Relaxed structures from a DFT study of the C54 TiSi2(001) / about 5 Å of melt-quenched TaN / C54 TiSi2(001) junction

They can include metastable forms and reference structures, such as a clean host or a free molecule. Learned potentials proposed many of the starting structures, and made any amorphous part.

The stack (16 N, 80 Si, 16 Ta and 40 Ti atoms), relaxed in r2SCAN under constraints:
152
Lattice="9.515 0 0 4.7149 8.2647 0 0 0 38" pbc="T T F"
Si 3.535 0.671 6.5
Si 8.292 0.671 6.5
Ti 1.179 2.066 6.5
Ti 5.936 2.066 6.5
Si 3.58 3.461 6.5
Si 8.338 3.461 6.5
Si 5.892 4.804 6.5
Si 10.65 4.804 6.5
Ti 3.536 6.199 6.5
Ti 8.294 6.199 6.5
Si 5.937 7.593 6.5
Si 10.695 7.593 6.5
Ti 0 0 8.63
Ti 4.757 0 8.63
Si 2.401 1.395 8.63
Si 7.159 1.395 8.63
Si 4.714 2.738 8.63
Si 9.471 2.738 8.63
Ti 2.357 4.132 8.63
Ti 7.115 4.132 8.63
Si 4.759 5.527 8.63
Si 9.516 5.527 8.63
Si 7.071 6.87 8.63
Si 11.829 6.87 8.63
Ti 7.128 0.009 10.797
Si 4.812 1.408 10.792
Si 9.514 1.412 10.758
Si 2.344 2.734 10.766
Si 7.075 2.723 10.811
Ti 4.758 4.13 10.797
Ti 9.488 4.136 10.76
Si 7.165 5.524 10.77
Si 11.904 5.533 10.759
Si 4.669 6.889 10.784
Si 9.451 6.867 10.756
Ti 7.104 8.257 10.755
Si 1.16 0.691 12.81
Ti 3.551 2.057 12.914
Si 10.71 3.47 12.851
Si 3.515 4.846 12.897
Si 8.275 4.783 12.94
Ti 5.908 6.16 12.869
Ti 10.673 6.221 12.872
Si 8.332 7.545 12.877
Si 5.888 0.705 12.991
Ti 8.328 2.072 12.98
Si 5.951 3.452 13.01
Si 13.044 7.624 12.959
Si 5.943 7.619 14.796
Ti 10.655 2.02 14.92
Si 10.847 4.81 14.938
Si 3.586 0.519 14.994
Si 3.507 3.563 14.99
Si 10.769 7.613 15.044
Si 8.29 3.435 15.112
Si 5.912 4.875 15.064
Ti 3.608 6.288 15.137
Ti 8.447 6.137 15.155
Si 8.091 0.816 15.344
Ti 5.803 2.179 15.38
N 1.145 1.867 17.034
Ta 3.078 2.027 17.038
Ta 9.912 3.722 17.094
N 3.869 6.511 17.197
Ta 5.293 8.184 17.241
Ta 4.378 4.44 17.296
Ta 7.209 4.733 17.35
N 9.158 5.748 17.277
Ta 11.303 6.167 17.345
N 6.858 6.877 17.333
Ta 8.906 7.827 17.338
N 5.943 2.93 17.461
Ta 7.326 1.501 17.908
N 10.862 8.245 17.919
N 3.621 2.977 18.745
N 8.509 3.547 18.657
N 8.87 0.493 18.893
N 5.608 5.101 18.887
Ta 3.973 6.589 19.299
Ta 9.332 5.36 19.445
N 11.378 6.224 19.443
N 8.757 7.492 19.421
Ta 6.84 6.739 19.476
Ta 5.402 3.24 19.739
Ta 3.236 1.162 19.877
Ta 2.372 4.159 19.912
N 6.823 1.841 20.067
Ta 9.087 2.211 20.114
Ta 10.563 8.241 20.116
N 1.535 2.205 20.217
N 7.766 5.461 20.839
N 5.287 6.88 20.857
Si 4.181 3.344 22.087
Si 6.694 4.684 22.101
Si 6.361 7.732 22.128
Ti 6.728 2.033 22.165
Si 4.324 0.717 22.253
Ti 1.755 2.09 22.281
Si 11.14 4.875 22.31
Ti 4.196 6.135 22.274
Ti 8.865 6.271 22.312
Si 11.423 7.537 22.375
Si 8.996 0.816 22.462
Si 8.966 3.372 22.47
Ti 6.565 6.206 24.307
Si 6.576 0.683 24.431
Ti 4.212 2.097 24.391
Si 6.63 3.459 24.413
Si 11.375 3.497 24.437
Si 4.164 4.765 24.426
Si 13.744 7.603 24.438
Si 8.962 7.662 24.439
Si 1.814 0.698 24.464
Si 8.893 4.816 24.457
Ti 11.328 6.201 24.471
Ti 8.975 2.079 24.603
Si 5.36 6.854 26.547
Ti 3.044 0.018 26.594
Ti 7.8 0.014 26.582
Si 5.428 1.419 26.566
Si 10.233 1.391 26.619
Si 2.993 2.744 26.571
Si 7.703 2.764 26.613
Ti 5.385 4.142 26.577
Ti 10.142 4.15 26.585
Si 12.588 5.542 26.576
Si 7.777 5.573 26.557
Si 10.077 6.881 26.578
Ti 0.654 0.015 28.727
Ti 5.411 0.015 28.727
Si 3.055 1.41 28.727
Si 7.813 1.41 28.727
Si 5.367 2.753 28.727
Si 10.125 2.753 28.727
Ti 3.011 4.147 28.727
Ti 7.769 4.147 28.727
Si 5.412 5.542 28.727
Si 10.17 5.542 28.727
Si 7.725 6.885 28.727
Si 12.482 6.885 28.727
Si 4.189 0.686 30.858
Si 8.946 0.686 30.858
Ti 1.832 2.081 30.858
Ti 6.59 2.081 30.858
Si 4.234 3.476 30.858
Si 8.991 3.476 30.858
Si 6.546 4.819 30.858
Si 11.304 4.819 30.858
Ti 4.19 6.213 30.858
Ti 8.947 6.213 30.858
Si 6.591 7.608 30.858
Si 11.349 7.608 30.858

The stack (16 N, 80 Si, 16 Ta and 40 Ti atoms), relaxed in r2SCAN under constraints:
152
Lattice="9.515 0 0 4.7149 8.2647 0 0 0 38" pbc="T T F"
Si 3.535 0.671 6.5
Si 8.292 0.671 6.5
Ti 1.179 2.066 6.5
Ti 5.936 2.066 6.5
Si 3.58 3.461 6.5
Si 8.338 3.461 6.5
Si 5.892 4.804 6.5
Si 10.65 4.804 6.5
Ti 3.536 6.199 6.5
Ti 8.294 6.199 6.5
Si 5.937 7.593 6.5
Si 10.695 7.593 6.5
Ti 0 0 8.63
Ti 4.757 0 8.63
Si 2.401 1.395 8.63
Si 7.159 1.395 8.63
Si 4.714 2.738 8.63
Si 9.471 2.738 8.63
Ti 2.357 4.132 8.63
Ti 7.115 4.132 8.63
Si 4.759 5.527 8.63
Si 9.516 5.527 8.63
Si 7.071 6.87 8.63
Si 11.829 6.87 8.63
Si 9.521 1.402 10.733
Ti 7.135 0.001 10.787
Si 4.787 1.398 10.787
Si 2.345 2.74 10.78
Si 7.049 2.751 10.776
Ti 4.739 4.137 10.79
Ti 9.494 4.135 10.773
Si 7.173 5.533 10.769
Si 11.914 5.528 10.793
Si 4.698 6.866 10.77
Si 9.447 6.862 10.794
Ti 7.116 8.253 10.759
Si 1.195 0.79 12.788
Ti 8.316 2.106 12.848
Si 5.916 0.703 12.922
Ti 3.57 2.086 12.942
Si 10.718 3.474 12.902
Si 8.271 4.803 12.942
Ti 5.887 6.138 12.881
Ti 10.68 6.203 12.948
Si 8.28 7.564 12.945
Si 13.062 7.583 12.915
Si 5.972 3.476 12.96
Si 3.52 4.774 12.985
Si 5.757 7.713 14.699
Si 8.253 0.787 14.932
Si 3.51 0.67 15.03
Si 8.283 3.438 14.998
Si 10.895 4.714 15.047
Si 10.793 7.644 15.019
Ti 10.657 2.015 15.108
Ti 5.917 2.063 15.172
Si 3.564 3.471 15.188
Ti 13.065 6.286 15.184
Si 5.959 4.91 15.31
Ti 8.383 6.154 15.255
N 6.742 6.125 16.458
Ta 6.682 8.182 17.041
N 1.081 1.858 17.142
Ta 9.678 3.781 17.202
N 9.288 5.984 17.199
N 13.016 6.516 17.154
Ta 9.4 8.073 17.163
Ta 7.416 0.398 17.264
N 5.883 1.806 17.363
Ta 4.829 3.436 17.438
Ta 11.275 6.063 17.956
Ta 7.576 5.592 18.361
N 3.314 0.621 18.548
N 5.718 4.904 18.514
N 8.334 3.682 18.732
N 11.011 4.209 18.748
Ta 4.667 6.707 18.759
Ta 2.058 2.223 18.884
N 8.605 0.359 18.988
N 10.606 7.807 18.956
N 3.935 3.091 19.335
Ta 5.021 1.26 19.732
Ta 8.388 1.985 20.146
Ta 9.498 4.546 20.315
N 8.274 6.144 20.274
Ta 7.232 7.909 20.275
N 1.148 1.373 20.359
N 6.476 2.594 20.361
Ta 2.723 4.632 20.405
Ta 12.049 7.544 20.369
Ta 5.344 4.262 20.473
N 4.183 6.198 20.654
Si 3.963 0.693 22.24
Ti 1.406 2.012 22.209
Ti 6.233 2.032 22.378
Ti 8.465 6.208 22.405
Si 8.529 0.607 22.5
Si 3.802 3.391 22.488
Si 8.612 3.472 22.504
Si 10.885 4.938 22.529
Ti 3.811 6.162 22.608
Si 10.867 7.542 22.647
Si 6.155 7.576 22.637
Si 6.219 4.756 22.783
Si 1.412 0.699 24.62
Ti 3.81 2.015 24.616
Si 10.959 3.41 24.576
Si 8.563 7.608 24.632
Si 6.149 0.648 24.65
Ti 8.57 2.05 24.668
Si 6.203 3.359 24.709
Si 3.773 4.727 24.703
Si 8.517 4.799 24.672
Ti 10.919 6.162 24.736
Si 13.334 7.602 24.717
Ti 6.169 6.208 24.762
Si 5.025 1.379 26.808
Si 9.807 1.377 26.81
Si 2.574 2.699 26.783
Si 7.355 2.7 26.823
Ti 4.991 4.096 26.827
Ti 9.763 4.1 26.789
Si 7.404 5.493 26.827
Si 12.167 5.496 26.828
Si 4.917 6.849 26.839
Si 9.664 6.855 26.809
Ti 7.329 8.244 26.804
Ti 12.087 8.243 26.819
Si 2.65 1.368 28.96
Si 7.408 1.368 28.96
Si 4.963 2.711 28.96
Si 9.72 2.711 28.96
Ti 2.607 4.106 28.96
Ti 7.364 4.106 28.96
Si 5.008 5.5 28.96
Si 9.765 5.5 28.96
Si 7.32 6.843 28.96
Si 12.078 6.843 28.96
Ti 4.964 8.238 28.96
Ti 9.721 8.238 28.96
Si 3.784 0.645 31.09
Si 8.541 0.645 31.09
Ti 1.428 2.039 31.09
Ti 6.185 2.039 31.09
Si 3.829 3.434 31.09
Si 8.587 3.434 31.09
Si 6.141 4.777 31.09
Si 10.899 4.777 31.09
Ti 3.785 6.172 31.09
Ti 8.543 6.172 31.09
Si 6.187 7.566 31.09
Si 10.944 7.566 31.09

The stack (16 N, 80 Si, 16 Ta and 40 Ti atoms), relaxed in r2SCAN under constraints:
152
Lattice="9.515 0 0 4.7149 8.2647 0 0 0 38" pbc="T T F"
Si 3.535 0.671 6.5
Si 8.292 0.671 6.5
Ti 1.179 2.066 6.5
Ti 5.936 2.066 6.5
Si 3.58 3.461 6.5
Si 8.338 3.461 6.5
Si 5.892 4.804 6.5
Si 10.65 4.804 6.5
Ti 3.536 6.199 6.5
Ti 8.294 6.199 6.5
Si 5.937 7.593 6.5
Si 10.695 7.593 6.5
Ti 0 0 8.63
Ti 4.757 0 8.63
Si 2.401 1.395 8.63
Si 7.159 1.395 8.63
Si 4.714 2.738 8.63
Si 9.471 2.738 8.63
Ti 2.357 4.132 8.63
Ti 7.115 4.132 8.63
Si 4.759 5.527 8.63
Si 9.516 5.527 8.63
Si 7.071 6.87 8.63
Si 11.829 6.87 8.63
Ti 7.125 -0.001 10.785
Si 4.801 1.401 10.783
Si 9.533 1.395 10.765
Si 2.333 2.739 10.753
Si 7.062 2.74 10.794
Ti 4.739 4.136 10.796
Ti 9.486 4.136 10.77
Si 7.164 5.53 10.773
Si 11.907 5.52 10.785
Si 4.677 6.87 10.782
Si 9.433 6.865 10.772
Ti 7.102 8.259 10.76
Si 1.162 0.661 12.853
Ti 3.535 2.072 12.878
Ti 8.323 2.07 12.902
Si 10.722 3.464 12.856
Si 8.279 4.825 12.927
Ti 5.904 6.144 12.883
Ti 10.686 6.249 12.894
Si 8.297 7.589 12.926
Si 13.059 7.587 12.944
Si 5.921 0.686 12.953
Si 5.966 3.467 12.973
Si 3.516 4.802 12.965
Si 10.562 4.82 14.892
Si 5.82 7.521 14.863
Si 3.535 0.72 14.976
Si 8.474 0.711 15.031
Ti 1.222 2.074 15.042
Si 3.664 3.397 15.046
Si 8.491 3.436 15.044
Si 10.57 7.643 15.084
Ti 6.075 2.052 15.159
Si 5.888 4.902 15.195
Ti 12.932 6.18 15.199
Ti 8.237 6.279 15.189
Ta 11.649 4.093 17.014
N 1.7 1.988 17.073
Ta 4.503 0.219 17.223
Ta 5.009 3.415 17.235
Ta 7.534 4.43 17.218
Ta 6.496 8.129 17.15
Ta 11.995 8.257 17.162
N 12.086 6.205 17.292
N 8.141 6.486 17.343
N 7.001 2.312 17.454
Ta 9.32 2.134 17.737
N 9.609 4.14 18.006
N 9.29 0.082 18.105
Ta 10.148 6.143 18.232
Ta 4.426 6.202 18.198
N 3.563 4.136 18.644
N 6.045 0.036 18.884
N 3.009 0.197 18.879
Ta 2.862 2.176 19.096
Ta 6.409 2.02 19.42
Ta 7.131 6.306 19.364
N 10.437 2.191 19.622
N 7.295 4.32 19.572
N 5.139 6.389 20.121
Ta 9.314 3.886 20.228
N 10.112 5.909 20.213
Ta 9.496 0.279 20.29
Ta 4.961 4.185 20.284
Ta 9.28 8.07 20.284
N 8.094 1.753 20.433
N 4.46 2.022 20.362
N 7.621 6.886 21.162
Ti 10.549 6.058 22.195
Ti 5.91 6.299 22.193
Ti 3.731 2.033 22.33
Si 3.44 4.744 22.343
Si 1.272 0.797 22.415
Ti 8.306 2.015 22.395
Si 10.755 3.361 22.421
Si 12.986 7.589 22.417
Si 5.998 0.437 22.467
Si 6.058 3.581 22.499
Si 8.31 4.647 22.573
Si 8.208 7.657 22.621
Ti 5.926 2.009 24.518
Si 3.604 3.464 24.507
Si 10.661 4.756 24.51
Ti 3.559 6.156 24.525
Si 10.689 7.485 24.546
Si 5.961 7.599 24.496
Si 8.308 0.603 24.553
Si 3.548 0.727 24.64
Ti 1.188 2.031 24.628
Si 8.33 3.367 24.621
Si 5.905 4.839 24.559
Ti 8.315 6.159 24.61
Si 2.414 1.369 26.729
Si 7.165 1.359 26.679
Si 4.718 2.718 26.672
Si 9.469 2.7 26.721
Ti 2.37 4.097 26.673
Ti 7.118 4.112 26.697
Si 4.776 5.506 26.692
Si 9.55 5.487 26.699
Si 7.059 6.844 26.689
Si 11.85 6.824 26.684
Ti 4.729 8.232 26.689
Ti 9.493 8.221 26.697
Si 4.788 1.361 28.838
Si 9.546 1.361 28.838
Si 2.343 2.704 28.838
Si 7.1 2.704 28.838
Ti 4.744 4.098 28.838
Ti 9.502 4.098 28.838
Si 7.146 5.493 28.838
Si 11.903 5.493 28.838
Si 4.7 6.836 28.838
Si 9.458 6.836 28.838
Ti 7.102 8.231 28.838
Ti 11.859 8.231 28.838
Si 1.164 0.638 30.968
Si 5.922 0.638 30.968
Ti 3.565 2.032 30.968
Ti 8.323 2.032 30.968
Si 5.967 3.427 30.968
Si 10.724 3.427 30.968
Si 3.522 4.77 30.968
Si 8.279 4.77 30.968
Ti 5.923 6.165 30.968
Ti 10.68 6.165 30.968
Si 8.324 7.559 30.968
Si 13.082 7.559 30.968

One of the parted halves (16 N, 48 Si, 16 Ta and 24 Ti atoms), relaxed in r2SCAN with the first 24 atoms held:
104
Lattice="9.515 0 0 4.7149 8.2647 0 0 0 38" pbc="T T F"
Si 3.535 0.671 6.5
Si 8.292 0.671 6.5
Ti 1.179 2.066 6.5
Ti 5.936 2.066 6.5
Si 3.58 3.461 6.5
Si 8.338 3.461 6.5
Si 5.892 4.804 6.5
Si 10.65 4.804 6.5
Ti 3.536 6.199 6.5
Ti 8.294 6.199 6.5
Si 5.937 7.593 6.5
Si 10.695 7.593 6.5
Ti 0 0 8.63
Ti 4.757 0 8.63
Si 2.401 1.395 8.63
Si 7.159 1.395 8.63
Si 4.714 2.738 8.63
Si 9.471 2.738 8.63
Ti 2.357 4.132 8.63
Ti 7.115 4.132 8.63
Si 4.759 5.527 8.63
Si 9.516 5.527 8.63
Si 7.071 6.87 8.63
Si 11.829 6.87 8.63
Si 4.802 1.405 10.773
Si 9.538 1.398 10.775
Si 2.33 2.739 10.756
Si 7.066 2.736 10.79
Ti 4.74 4.136 10.783
Ti 9.482 4.137 10.778
Si 7.167 5.531 10.782
Si 11.906 5.524 10.777
Si 4.684 6.867 10.783
Si 9.436 6.865 10.775
Ti 7.103 8.26 10.771
Ti 11.848 8.261 10.773
Si 1.152 0.645 12.878
Si 5.92 0.672 12.906
Ti 3.536 2.061 12.876
Ti 8.321 2.074 12.921
Si 5.962 3.492 12.947
Si 10.722 3.469 12.865
Si 3.527 4.818 12.936
Ti 5.913 6.162 12.901
Ti 10.693 6.247 12.9
Si 8.301 7.575 12.947
Si 13.069 7.602 12.938
Si 8.275 4.819 12.951
Si 10.548 4.829 14.906
Si 5.821 7.517 14.93
Si 3.531 0.697 14.994
Ti 1.275 2.08 15.033
Si 3.639 3.438 14.985
Si 8.524 0.734 15.062
Ti 6 2.031 15.062
Si 8.485 3.399 15.142
Si 10.59 7.644 15.056
Si 5.908 4.919 15.197
Ti 12.954 6.171 15.177
Ti 8.265 6.263 15.222
Ta 11.652 4.093 17.022
N 6.29 1.872 17.086
Ta 4.957 3.452 17.148
N 1.824 2.024 17.209
N 12.158 6.207 17.195
Ta 6.631 8.208 17.178
Ta 12.075 8.255 17.221
Ta 4.617 0.369 17.268
Ta 7.488 4.454 17.336
Ta 9.348 2.107 17.45
N 8.209 6.469 17.401
N 9.456 0.078 17.983
N 9.665 4.099 18.066
Ta 4.528 6.218 18.147
Ta 10.176 6.189 18.091
N 3.613 4.207 18.64
N 3.128 0.262 18.895
N 10.797 8.232 18.937
Ta 6.61 2.109 19.125
Ta 3.017 2.266 19.233
N 7.266 4.307 19.538
Ta 7.401 6.412 19.5
N 10.494 2.075 19.802
N 9.57 5.937 19.995
N 5.303 6.534 20.018
Ta 9.274 0.287 20.093
Ta 9.163 3.665 20.117
Ta 5.186 4.311 20.107
Ta 4.637 0.058 20.344
N 4.803 2.185 20.344
N 7.991 1.863 20.681
N 7.825 7.119 21.428
Si 1.624 1.593 21.532
Si 12.353 7.208 21.842
Ti 9.859 6.033 21.921
Ti 5.797 6.789 21.931
Ti 4.124 2.4 22.174
Si 3.707 4.959 22.322
Ti 7.433 2.008 22.439
Si 11.033 3.786 22.428
Si 6.02 4.25 22.706
Si 7.975 8.211 22.848
Si 5.671 0.148 22.877
Si 8.562 4.14 22.918

One of the parted halves (16 N, 48 Si, 16 Ta and 24 Ti atoms), relaxed in r2SCAN with the first 24 atoms held:
104
Lattice="9.515 0 0 4.7149 8.2647 0 0 0 38" pbc="T T F"
Si 3.535 0.671 6.5
Si 8.292 0.671 6.5
Ti 1.179 2.066 6.5
Ti 5.936 2.066 6.5
Si 3.58 3.461 6.5
Si 8.338 3.461 6.5
Si 5.892 4.804 6.5
Si 10.65 4.804 6.5
Ti 3.536 6.199 6.5
Ti 8.294 6.199 6.5
Si 5.937 7.593 6.5
Si 10.695 7.593 6.5
Ti 0 0 8.63
Ti 4.757 0 8.63
Si 2.401 1.395 8.63
Si 7.159 1.395 8.63
Si 4.714 2.738 8.63
Si 9.471 2.738 8.63
Ti 2.357 4.132 8.63
Ti 7.115 4.132 8.63
Si 4.759 5.527 8.63
Si 9.516 5.527 8.63
Si 7.071 6.87 8.63
Si 11.829 6.87 8.63
Ti 7.131 0.007 10.791
Si 4.812 1.408 10.781
Si 9.513 1.409 10.757
Si 2.343 2.734 10.764
Si 7.078 2.722 10.812
Ti 4.76 4.128 10.799
Ti 9.489 4.135 10.762
Si 7.168 5.524 10.772
Si 11.91 5.532 10.763
Si 4.67 6.888 10.784
Si 9.448 6.867 10.762
Ti 7.106 8.257 10.757
Si 1.162 0.696 12.81
Ti 3.558 2.051 12.901
Si 10.712 3.462 12.852
Si 3.517 4.83 12.91
Si 8.279 4.782 12.948
Ti 5.91 6.157 12.868
Ti 10.674 6.217 12.874
Si 8.336 7.563 12.891
Si 5.892 0.715 12.972
Ti 8.333 2.073 12.978
Si 5.96 3.452 13.014
Si 13.039 7.624 12.956
Si 5.946 7.622 14.785
Ti 10.658 2.023 14.936
Si 10.849 4.784 14.939
Si 3.578 0.565 15.027
Si 3.494 3.497 15.013
Si 10.765 7.638 15.014
Si 8.285 3.433 15.121
Si 5.915 4.88 15.076
Ti 3.602 6.281 15.128
Ti 8.474 6.14 15.153
Si 8.095 0.818 15.333
Ti 5.804 2.186 15.403
N 1.088 1.872 17.051
Ta 3.019 2.022 17.14
Ta 9.891 3.745 17.119
N 3.831 6.517 17.182
Ta 5.254 8.189 17.201
Ta 4.351 4.436 17.301
N 9.11 5.754 17.293
Ta 11.249 6.185 17.283
Ta 7.181 4.776 17.386
N 6.8 6.902 17.387
Ta 8.826 7.824 17.385
N 5.962 2.946 17.474
N 6.091 0.009 17.838
Ta 7.331 1.498 17.913
N 8.479 3.559 18.689
N 3.653 2.963 18.798
N 8.904 0.505 18.89
N 5.558 5.127 18.884
Ta 3.903 6.614 19.275
N 11.324 6.234 19.372
Ta 9.253 5.367 19.524
Ta 6.76 6.759 19.529
N 8.709 7.473 19.454
Ta 5.473 3.207 19.735
Ta 11.859 4.202 19.747
N 6.88 1.738 20.032
Ta 10.588 8.157 20.022
Ta 3.287 1.145 20.065
Ta 9.122 2.215 20.115
N 1.575 2.284 20.263
N 7.621 5.469 20.859
N 5.091 6.875 20.965
Si 6.465 4.462 21.886
Ti 6.841 1.801 22.02
Si 10.651 5.01 22.027
Ti 4.056 5.48 21.957
Si 6.248 7.869 21.969
Si 4.348 2.81 22.114
Ti 1.797 2.421 22.231
Ti 8.479 6.345 22.361
Si 11.418 7.362 22.415
Si 4.636 0.457 22.452
Si 8.843 3.507 22.512
Si 9.171 1.198 22.711

One of the parted halves (16 N, 48 Si, 16 Ta and 24 Ti atoms), relaxed in r2SCAN with the first 24 atoms held:
104
Lattice="9.515 0 0 4.7149 8.2647 0 0 0 38" pbc="T T F"
Si 3.535 0.671 6.5
Si 8.292 0.671 6.5
Ti 1.179 2.066 6.5
Ti 5.936 2.066 6.5
Si 3.58 3.461 6.5
Si 8.338 3.461 6.5
Si 5.892 4.804 6.5
Si 10.65 4.804 6.5
Ti 3.536 6.199 6.5
Ti 8.294 6.199 6.5
Si 5.937 7.593 6.5
Si 10.695 7.593 6.5
Ti 0 0 8.63
Ti 4.757 0 8.63
Si 2.401 1.395 8.63
Si 7.159 1.395 8.63
Si 4.714 2.738 8.63
Si 9.471 2.738 8.63
Ti 2.357 4.132 8.63
Ti 7.115 4.132 8.63
Si 4.759 5.527 8.63
Si 9.516 5.527 8.63
Si 7.071 6.87 8.63
Si 11.829 6.87 8.63
Si 9.525 1.398 10.731
Ti 7.127 0.002 10.763
Si 4.78 1.403 10.789
Si 2.345 2.735 10.791
Si 7.043 2.753 10.763
Ti 4.733 4.141 10.78
Ti 9.493 4.136 10.793
Si 7.177 5.537 10.767
Si 11.908 5.525 10.804
Si 4.707 6.863 10.761
Si 9.438 6.861 10.809
Ti 7.119 8.252 10.77
Si 1.187 0.793 12.802
Ti 8.32 2.122 12.825
Si 5.918 0.671 12.901
Si 5.971 3.476 12.917
Si 10.723 3.473 12.938
Ti 5.884 6.136 12.884
Si 13.048 7.537 12.853
Ti 3.572 2.077 12.97
Si 3.513 4.752 12.977
Si 8.268 4.835 12.97
Ti 10.676 6.188 12.982
Si 8.28 7.582 12.994
Si 5.842 7.687 14.704
Si 8.278 0.706 14.787
Si 8.278 3.463 14.993
Si 3.493 0.717 15.145
Ti 5.969 2.026 15.075
Ti 10.639 2.005 15.134
Si 10.825 4.665 15.1
Ti 13.063 6.291 15.133
Si 10.728 7.646 15.051
Si 3.56 3.453 15.235
Si 5.957 4.858 15.269
Ti 8.337 6.178 15.369
N 6.6 6.071 16.503
Ta 7.581 0.274 17.069
N 12.678 6.405 17.107
Ta 6.462 8.143 17.135
N 6.109 1.671 17.167
N 10.377 1.767 17.204
Ta 9.613 3.726 17.255
N 9.092 6.054 17.309
Ta 9.431 8.251 17.293
Ta 4.847 3.115 17.478
Ta 11.006 6.117 18.113
N 5.591 4.704 18.447
Ta 7.462 5.482 18.426
Ta 4.51 6.49 18.597
N 3.007 0.294 18.748
N 10.978 4.183 18.737
N 8.211 3.625 18.818
Ta 1.902 2.165 18.949
N 8.299 0.146 19.049
N 3.819 2.946 19.259
N 10.307 7.722 19.285
Ta 4.589 1.056 19.982
Ta 8.281 1.906 20.005
N 0.823 1.22 20.293
N 6.254 2.252 20.289
Ta 5.349 4.105 20.441
Ta 9.438 4.558 20.404
N 7.778 5.888 20.418
Ta 6.604 7.689 20.37
Ta 2.69 4.489 20.456
N 4.695 6.396 20.622
Ta 11.892 7.411 20.552
Ti 1.316 2.152 21.912
Si 3.502 0.598 22.287
Ti 6.175 1.825 22.254
Ti 8.074 6.103 22.35
Si 3.871 3.165 22.434
Si 8.464 3.154 22.439
Si 10.873 5.588 22.415
Si 8.462 0.715 22.53
Ti 4.505 6.237 22.484
Si 10.254 7.767 22.754
Si 6.155 4.241 22.981
Si 6.161 8.037 23.065

One of the parted halves (32 Si and 16 Ti atoms), relaxed in r2SCAN with the first 24 atoms held:
48
Lattice="9.515 0 0 4.7149 8.2647 0 0 0 38" pbc="T T F"
Si 2.65 1.368 28.96
Si 7.408 1.368 28.96
Si 4.963 2.711 28.96
Si 9.72 2.711 28.96
Ti 2.607 4.106 28.96
Ti 7.364 4.106 28.96
Si 5.008 5.5 28.96
Si 9.765 5.5 28.96
Si 7.32 6.843 28.96
Si 12.078 6.843 28.96
Ti 4.964 8.238 28.96
Ti 9.721 8.238 28.96
Si 3.784 0.645 31.09
Si 8.541 0.645 31.09
Ti 1.428 2.039 31.09
Ti 6.185 2.039 31.09
Si 3.829 3.434 31.09
Si 8.587 3.434 31.09
Si 6.141 4.777 31.09
Si 10.899 4.777 31.09
Ti 3.785 6.172 31.09
Ti 8.543 6.172 31.09
Si 6.187 7.566 31.09
Si 10.944 7.566 31.09
Si 1.528 0.578 24.617
Si 6.291 0.58 24.616
Si 8.437 7.63 24.615
Si 13.201 7.634 24.617
Ti 3.906 2.061 24.699
Ti 8.665 2.065 24.7
Si 6.399 3.301 24.692
Si 11.157 3.299 24.69
Si 3.571 4.91 24.692
Si 8.33 4.913 24.692
Ti 6.064 6.147 24.7
Ti 10.823 6.149 24.699
Ti 4.986 4.106 26.732
Ti 9.743 4.106 26.732
Si 5.077 1.337 26.793
Si 9.834 1.337 26.794
Si 2.628 2.701 26.824
Si 7.386 2.701 26.825
Si 7.342 5.511 26.825
Si 12.1 5.511 26.824
Si 4.895 6.874 26.794
Si 9.652 6.874 26.793
Ti 7.343 8.238 26.839
Ti 12.101 8.238 26.839
